Relaxed structures from a DFT study of interstitial Ti at the Lomer edge dislocation in Si (Fd-3m)

They can include metastable forms and reference structures, such as a clean host or a free molecule. Learned potentials proposed many of the starting structures, and made any amorphous part.

The defect in the dipole's cell (Si560Ti, net moment 2 μB), relaxed in r2SCAN:
561
Lattice="19.118 -19.3038 -1.9265 19.1181 19.3038 1.9234 0 0 15.3992" pbc="T T T"
Si 31.812 -0.716 -0.065
Si 19.223 -17.23 0.007
Si 21.233 -15.852 0.001
Si 17.439 -15.794 0.016
Si 15.894 -11.675 -0.001
Si 19.646 -11.712 0.011
Si 23.472 -11.729 0.001
Si 12.127 -11.554 0
Si 25.449 -10.372 0.001
Si 10.193 -10.292 -0.001
Si 14.05 -10.29 0
Si 17.784 -10.313 0
Si 21.564 -10.328 0.004
Si 8.269 -6.473 -0.001
Si 12.11 -6.472 -0.001
Si 15.82 -6.308 -0.001
Si 19.522 -6.192 -0.001
Si 23.385 -6.167 0
Si 27.316 -6.073 0.014
Si 31.249 -6.047 0.001
Si 10.189 -5.238 -0.001
Si 6.486 -5.023 -0.001
Si 13.893 -5.022 -0.001
Si 17.571 -4.813 -0.002
Si 21.385 -4.805 -0.001
Si 25.272 -4.746 0.001
Si 33.3 -4.732 -0.005
Si 29.256 -4.625 0.018
Si 9.004 -1.246 -0.001
Si 11.384 -1.245 -0.001
Si 5.419 -0.763 0.001
Si 14.974 -0.763 -0.001
Si 1.556 -0.698 0.003
Si 18.845 -0.708 -0.001
Si 22.717 -0.668 -0.001
Si 26.659 -0.551 -0.001
Si 35.98 -0.621 0.001
Si 18.851 -18.586 1.922
Si 17.6 -14.456 1.94
Si 21.403 -14.487 1.927
Si 19.55 -13.084 1.93
Si 23.402 -13.132 1.925
Si 15.826 -12.988 1.924
Si 10.191 -9.012 1.924
Si 14.047 -9.006 1.924
Si 17.779 -8.978 1.925
Si 21.553 -8.942 1.927
Si 25.437 -8.946 1.93
Si 29.304 -8.936 1.926
Si 8.259 -7.747 1.924
Si 12.122 -7.746 1.924
Si 15.889 -7.618 1.925
Si 19.623 -7.557 1.924
Si 23.469 -7.564 1.927
Si 27.357 -7.506 1.935
Si 10.191 -3.993 1.924
Si 6.58 -3.722 1.924
Si 13.802 -3.721 1.924
Si 17.384 -3.457 1.923
Si 21.209 -3.434 1.923
Si 25.154 -3.344 1.923
Si 33.448 -3.344 1.922
Si 29.281 -3.145 1.933
Si 8.502 -2.478 1.924
Si 11.879 -2.478 1.925
Si 4.985 -2.097 1.924
Si 15.397 -2.096 1.923
Si 19.193 -2.051 1.923
Si 23.05 -2.021 1.923
Si 31.52 -1.951 1.915
Si 35.547 -1.997 1.908
Si 27.049 -1.902 1.924
Si 7.944 1.896 1.925
Si 12.45 1.895 1.924
Si 3.949 2.028 1.927
Si 16.451 2.022 1.924
Si 20.309 2.055 1.923
Si 24.107 2.097 1.923
Si 31.017 2.437 1.907
Si 27.627 2.474 1.918
Si 10.197 3.11 1.925
Si 6.052 3.346 1.925
Si 14.345 3.342 1.924
Si 18.292 3.438 1.924
Si 22.12 3.46 1.924
Si 25.705 3.72 1.922
Si 32.909 3.734 1.918
Si 29.334 3.969 1.913
Si 8.258 7.481 1.925
Si 12.13 7.481 1.925
Si 16.036 7.57 1.924
Si 19.878 7.564 1.923
Si 23.613 7.623 1.922
Si 27.387 7.736 1.919
Si 10.192 8.923 1.925
Si 14.055 8.933 1.924
Si 17.953 8.958 1.923
Si 21.723 8.985 1.923
Si 25.462 9.003 1.921
Si 23.677 12.992 1.923
Si 16.083 13.145 1.918
Si 19.97 13.11 1.926
Si 18.095 14.491 1.939
Si 21.924 14.489 1.924
Si 34.568 2.18 1.993
Si 19.202 -17.245 3.848
Si 21.219 -15.863 3.847
Si 17.397 -15.834 3.848
Si 15.891 -11.675 3.849
Si 19.639 -11.717 3.848
Si 23.468 -11.733 3.849
Si 12.122 -11.553 3.849
Si 10.19 -10.291 3.849
Si 14.046 -10.29 3.849
Si 17.781 -10.314 3.849
Si 21.56 -10.332 3.848
Si 8.27 -6.473 3.849
Si 12.111 -6.471 3.849
Si 15.822 -6.306 3.849
Si 19.526 -6.19 3.848
Si 23.394 -6.161 3.848
Si 31.266 -6.042 3.848
Si 10.19 -5.238 3.849
Si 6.487 -5.023 3.849
Si 13.893 -5.021 3.849
Si 17.574 -4.812 3.848
Si 21.39 -4.804 3.848
Si 25.285 -4.739 3.849
Si 33.33 -4.744 3.846
Si 9.001 -1.245 3.849
Si 11.383 -1.244 3.849
Si 5.41 -0.764 3.85
Si 14.975 -0.763 3.848
Si 1.54 -0.706 3.849
Si 18.847 -0.708 3.849
Si 22.72 -0.667 3.848
Si 35.903 -0.663 3.844
Si 31.946 -0.565 3.828
Si 26.663 -0.548 3.848
Si 7.546 0.545 3.849
Si 12.841 0.545 3.849
Si 3.605 0.672 3.849
Si 16.783 0.669 3.848
Si 20.657 0.711 3.848
Si 24.529 0.764 3.848
Si 34.091 0.762 3.85
Si 28.121 1.241 3.845
Si 30.503 1.234 3.847
Si 10.196 4.571 3.849
Si 14.22 4.74 3.849
Si 18.113 4.808 3.848
Si 21.929 4.817 3.848
Si 25.609 5.021 3.847
Si 33.014 5.029 3.849
Si 29.322 5.221 3.84
Si 8.235 6.034 3.85
Si 12.157 6.034 3.849
Si 16.111 6.168 3.849
Si 19.977 6.197 3.848
Si 23.682 6.31 3.848
Si 27.401 6.46 3.844
Si 31.23 6.475 3.848
Si 21.721 10.321 3.848
Si 25.458 10.287 3.848
Si 14.051 10.368 3.85
Si 17.948 10.352 3.846
Si 16.027 11.739 3.846
Si 23.614 11.677 3.848
Si 22.113 15.847 3.848
Si 18.275 15.888 3.845
Si 20.304 17.258 3.846
Si 25.445 -10.378 3.851
Si 27.337 -6.051 3.853
Si 29.294 -4.594 3.854
Si 6.174 4.742 3.85
Si 19.875 11.742 3.85
Si 12.119 11.812 3.851
Si 18.85 -18.587 5.774
Si 17.6 -14.456 5.756
Si 21.401 -14.489 5.768
Si 19.549 -13.085 5.765
Si 23.399 -13.136 5.77
Si 15.826 -12.989 5.774
Si 10.191 -9.011 5.774
Si 14.047 -9.006 5.773
Si 17.78 -8.978 5.773
Si 21.555 -8.941 5.769
Si 25.443 -8.941 5.772
Si 29.309 -8.932 5.772
Si 8.259 -7.747 5.774
Si 12.122 -7.746 5.774
Si 15.89 -7.618 5.773
Si 19.624 -7.557 5.772
Si 23.471 -7.562 5.771
Si 27.365 -7.497 5.772
Si 10.191 -3.993 5.774
Si 6.58 -3.722 5.774
Si 13.802 -3.72 5.774
Si 17.385 -3.457 5.773
Si 21.212 -3.434 5.773
Si 25.159 -3.341 5.773
Si 33.456 -3.348 5.772
Si 29.303 -3.124 5.773
Si 8.503 -2.478 5.774
Si 11.879 -2.478 5.774
Si 4.984 -2.098 5.774
Si 15.398 -2.096 5.773
Si 19.195 -2.051 5.773
Si 23.053 -2.02 5.773
Si 35.56 -2.018 5.771
Si 27.055 -1.897 5.773
Si 31.561 -1.903 5.772
Si 7.94 1.895 5.774
Si 12.449 1.895 5.774
Si 3.94 2.024 5.774
Si 16.451 2.022 5.773
Si 20.309 2.055 5.773
Si 24.105 2.098 5.773
Si 34.523 2.105 5.771
Si 27.626 2.474 5.772
Si 31.005 2.465 5.773
Si 10.195 3.109 5.774
Si 6.046 3.343 5.774
Si 14.345 3.342 5.774
Si 18.292 3.438 5.774
Si 22.118 3.461 5.774
Si 25.703 3.72 5.773
Si 32.92 3.722 5.772
Si 29.319 3.984 5.772
Si 8.257 7.479 5.775
Si 12.131 7.48 5.774
Si 16.037 7.57 5.774
Si 19.878 7.565 5.773
Si 23.612 7.623 5.773
Si 27.387 7.734 5.773
Si 10.192 8.92 5.776
Si 14.056 8.933 5.774
Si 17.953 8.96 5.772
Si 21.722 8.986 5.774
Si 25.462 9.001 5.773
Si 23.679 12.992 5.772
Si 16.105 13.137 5.774
Si 19.968 13.117 5.771
Si 18.101 14.507 5.769
Si 21.925 14.488 5.773
Si 19.222 -17.232 7.689
Si 21.233 -15.853 7.695
Si 17.439 -15.795 7.68
Si 15.894 -11.676 7.698
Si 19.645 -11.713 7.685
Si 23.47 -11.732 7.692
Si 12.127 -11.554 7.698
Si 25.446 -10.377 7.692
Si 10.193 -10.292 7.699
Si 14.049 -10.29 7.697
Si 17.783 -10.313 7.696
Si 21.563 -10.329 7.69
Si 8.27 -6.473 7.699
Si 12.112 -6.471 7.699
Si 15.822 -6.307 7.698
Si 19.526 -6.191 7.697
Si 23.393 -6.164 7.696
Si 27.336 -6.052 7.692
Si 31.266 -6.043 7.696
Si 10.19 -5.238 7.699
Si 6.487 -5.023 7.699
Si 13.894 -5.022 7.698
Si 17.574 -4.813 7.698
Si 21.39 -4.804 7.697
Si 25.283 -4.741 7.696
Si 33.33 -4.744 7.698
Si 29.293 -4.595 7.69
Si 9.001 -1.245 7.698
Si 11.383 -1.244 7.699
Si 5.41 -0.764 7.699
Si 14.975 -0.764 7.698
Si 1.54 -0.706 7.699
Si 18.847 -0.708 7.698
Si 22.72 -0.667 7.698
Si 35.902 -0.663 7.698
Si 31.946 -0.565 7.717
Si 26.663 -0.548 7.698
Si 7.546 0.545 7.699
Si 12.841 0.545 7.699
Si 3.605 0.671 7.7
Si 16.783 0.669 7.698
Si 20.657 0.711 7.698
Si 24.529 0.764 7.698
Si 34.091 0.761 7.693
Si 28.121 1.242 7.7
Si 30.503 1.234 7.699
Si 10.196 4.57 7.698
Si 6.173 4.741 7.697
Si 14.22 4.739 7.699
Si 18.113 4.808 7.698
Si 21.928 4.818 7.699
Si 25.61 5.021 7.698
Si 33.013 5.028 7.695
Si 29.322 5.221 7.705
Si 8.234 6.032 7.698
Si 12.158 6.033 7.699
Si 16.111 6.168 7.699
Si 19.976 6.198 7.698
Si 23.682 6.31 7.698
Si 27.401 6.46 7.701
Si 31.23 6.475 7.696
Si 17.953 10.349 7.699
Si 21.719 10.325 7.698
Si 25.458 10.288 7.698
Si 14.055 10.368 7.699
Si 16.035 11.734 7.699
Si 19.872 11.749 7.698
Si 23.614 11.678 7.698
Si 12.127 11.816 7.699
Si 22.115 15.845 7.698
Si 18.286 15.873 7.698
Si 20.306 17.253 7.698
Si 34.569 2.18 9.549
Si 18.891 -18.554 9.626
Si 21.414 -14.48 9.618
Si 17.63 -14.43 9.601
Si 19.568 -13.065 9.61
Si 23.409 -13.128 9.62
Si 15.835 -12.987 9.624
Si 10.192 -9.012 9.624
Si 14.048 -9.007 9.623
Si 17.78 -8.979 9.622
Si 21.551 -8.947 9.619
Si 25.437 -8.948 9.615
Si 29.304 -8.936 9.618
Si 8.26 -7.748 9.624
Si 12.123 -7.746 9.623
Si 15.89 -7.62 9.623
Si 19.624 -7.558 9.621
Si 23.466 -7.567 9.619
Si 27.356 -7.507 9.61
Si 10.191 -3.993 9.624
Si 6.58 -3.722 9.624
Si 13.802 -3.721 9.623
Si 17.384 -3.457 9.623
Si 21.209 -3.435 9.622
Si 25.153 -3.345 9.621
Si 33.448 -3.345 9.622
Si 29.281 -3.146 9.611
Si 8.502 -2.478 9.623
Si 11.88 -2.478 9.624
Si 4.984 -2.097 9.625
Si 15.398 -2.097 9.623
Si 19.193 -2.052 9.623
Si 23.05 -2.021 9.622
Si 31.52 -1.951 9.629
Si 35.546 -1.997 9.635
Si 27.048 -1.902 9.621
Si 7.944 1.895 9.623
Si 12.45 1.895 9.623
Si 3.949 2.027 9.622
Si 16.451 2.022 9.623
Si 20.309 2.055 9.623
Si 24.107 2.097 9.624
Si 31.018 2.437 9.638
Si 27.627 2.474 9.627
Si 10.197 3.11 9.623
Si 6.052 3.345 9.622
Si 14.345 3.342 9.624
Si 18.292 3.438 9.623
Si 22.12 3.461 9.623
Si 25.705 3.72 9.623
Si 32.909 3.734 9.626
Si 29.335 3.968 9.632
Si 8.258 7.479 9.621
Si 12.131 7.48 9.623
Si 16.037 7.57 9.624
Si 19.878 7.565 9.624
Si 23.613 7.623 9.622
Si 27.387 7.737 9.626
Si 10.193 8.92 9.621
Si 14.056 8.933 9.623
Si 17.953 8.959 9.625
Si 21.723 8.986 9.622
Si 25.462 9.003 9.624
Si 23.678 12.993 9.622
Si 16.104 13.137 9.624
Si 19.968 13.117 9.626
Si 18.101 14.507 9.627
Si 21.925 14.488 9.623
Si 19.27 -17.218 11.548
Si 21.264 -15.844 11.547
Si 17.538 -15.732 11.548
Si 15.897 -11.674 11.548
Si 19.642 -11.717 11.547
Si 23.472 -11.73 11.547
Si 12.127 -11.554 11.548
Si 25.449 -10.372 11.546
Si 10.194 -10.292 11.549
Si 14.05 -10.291 11.548
Si 17.786 -10.312 11.548
Si 21.561 -10.331 11.547
Si 8.269 -6.473 11.549
Si 12.111 -6.472 11.548
Si 15.821 -6.308 11.548
Si 19.522 -6.193 11.547
Si 23.384 -6.168 11.544
Si 27.316 -6.073 11.531
Si 31.249 -6.048 11.543
Si 10.189 -5.238 11.548
Si 6.487 -5.023 11.548
Si 13.893 -5.022 11.548
Si 17.571 -4.813 11.547
Si 21.385 -4.806 11.547
Si 25.272 -4.746 11.543
Si 33.3 -4.732 11.549
Si 29.256 -4.625 11.527
Si 9.004 -1.246 11.548
Si 11.384 -1.245 11.549
Si 5.419 -0.763 11.548
Si 14.974 -0.764 11.548
Si 1.556 -0.698 11.546
Si 18.845 -0.708 11.548
Si 22.717 -0.668 11.547
Si 26.659 -0.551 11.546
Si 35.98 -0.622 11.542
Si 7.552 0.547 11.549
Si 12.841 0.545 11.548
Si 3.62 0.678 11.549
Si 16.783 0.669 11.548
Si 20.656 0.711 11.547
Si 24.529 0.761 11.547
Si 34.272 0.983 11.524
Si 28.123 1.237 11.549
Si 10.199 4.571 11.548
Si 6.179 4.744 11.547
Si 14.221 4.74 11.549
Si 18.114 4.808 11.548
Si 21.932 4.816 11.549
Si 25.612 5.022 11.548
Si 8.238 6.035 11.547
Si 12.159 6.034 11.548
Si 16.112 6.168 11.549
Si 19.978 6.196 11.549
Si 23.684 6.31 11.548
Si 31.237 6.476 11.546
Si 21.721 10.321 11.547
Si 25.457 10.29 11.548
Si 14.05 10.367 11.548
Si 19.874 11.742 11.546
Si 23.612 11.679 11.547
Si 12.119 11.812 11.546
Si 22.113 15.847 11.548
Si 20.304 17.258 11.55
Si 31.812 -0.719 11.609
Si 30.508 1.182 11.555
Si 33.021 5.029 11.554
Si 29.33 5.221 11.554
Si 27.406 6.458 11.551
Si 17.948 10.352 11.551
Si 16.026 11.739 11.552
Si 18.274 15.888 11.552
Si 18.891 -18.553 13.47
Si 21.414 -14.479 13.477
Si 17.63 -14.43 13.495
Si 19.569 -13.065 13.485
Si 23.409 -13.127 13.474
Si 15.835 -12.987 13.472
Si 10.192 -9.012 13.474
Si 14.048 -9.007 13.473
Si 17.781 -8.979 13.474
Si 21.552 -8.946 13.473
Si 25.441 -8.942 13.472
Si 29.304 -8.934 13.472
Si 8.259 -7.748 13.474
Si 12.123 -7.746 13.473
Si 15.89 -7.62 13.473
Si 19.624 -7.557 13.473
Si 23.467 -7.565 13.472
Si 27.361 -7.498 13.472
Si 10.19 -3.993 13.474
Si 6.582 -3.722 13.474
Si 13.8 -3.722 13.473
Si 17.379 -3.458 13.472
Si 21.195 -3.437 13.472
Si 25.118 -3.353 13.472
Si 33.333 -3.329 13.472
Si 29.142 -3.229 13.473
Si 8.503 -2.477 13.473
Si 11.879 -2.479 13.474
Si 4.99 -2.095 13.474
Si 15.395 -2.097 13.473
Si 19.186 -2.052 13.473
Si 23.031 -2.024 13.472
Si 31.299 -2.039 13.472
Si 35.671 -2.029 13.471
Si 26.997 -1.914 13.472
Ti 33.798 -0.448 13.47
Si 7.952 1.896 13.474
Si 12.452 1.895 13.473
Si 3.969 2.029 13.474
Si 16.453 2.022 13.473
Si 20.313 2.055 13.473
Si 24.116 2.097 13.473
Si 34.718 2.274 13.472
Si 31.048 2.416 13.472
Si 27.642 2.479 13.472
Si 10.201 3.11 13.473
Si 6.064 3.348 13.473
Si 14.347 3.342 13.474
Si 18.295 3.437 13.473
Si 22.126 3.459 13.473
Si 25.715 3.72 13.472
Si 32.948 3.715 13.472
Si 29.366 3.96 13.472
Si 8.258 7.481 13.473
Si 12.13 7.481 13.473
Si 16.036 7.57 13.474
Si 19.878 7.564 13.473
Si 23.613 7.623 13.473
Si 27.386 7.738 13.472
Si 10.192 8.922 13.473
Si 14.055 8.933 13.473
Si 17.953 8.958 13.474
Si 21.723 8.986 13.473
Si 25.461 9.004 13.473
Si 23.677 12.993 13.472
Si 16.083 13.145 13.479
Si 19.97 13.11 13.471
Si 18.095 14.49 13.457
Si 21.924 14.489 13.472
Si 7.552 0.547 15.399
Si 12.841 0.545 15.398
Si 3.619 0.678 15.399
Si 16.783 0.669 15.398
Si 20.656 0.711 15.398
Si 24.529 0.761 15.399
Si 34.27 0.981 15.419
Si 28.123 1.238 15.394
Si 30.508 1.184 15.39
Si 10.199 4.571 15.399
Si 6.179 4.744 15.4
Si 14.221 4.74 15.399
Si 18.114 4.808 15.398
Si 21.932 4.816 15.397
Si 25.612 5.021 15.397
Si 33.022 5.029 15.39
Si 29.33 5.22 15.39
Si 8.238 6.036 15.399
Si 12.159 6.034 15.399
Si 16.112 6.168 15.398
Si 19.978 6.196 15.398
Si 23.684 6.31 15.397
Si 27.406 6.457 15.394
Si 31.237 6.476 15.397
Si 21.719 10.323 15.397
Si 25.457 10.29 15.397
Si 14.049 10.368 15.398
Si 17.948 10.35 15.398
Si 16.027 11.735 15.398
Si 19.872 11.744 15.398
Si 23.612 11.679 15.397
Si 12.119 11.815 15.398
Si 18.34 15.827 15.398
Si 22.12 15.846 15.398
Si 20.32 17.267 15.398
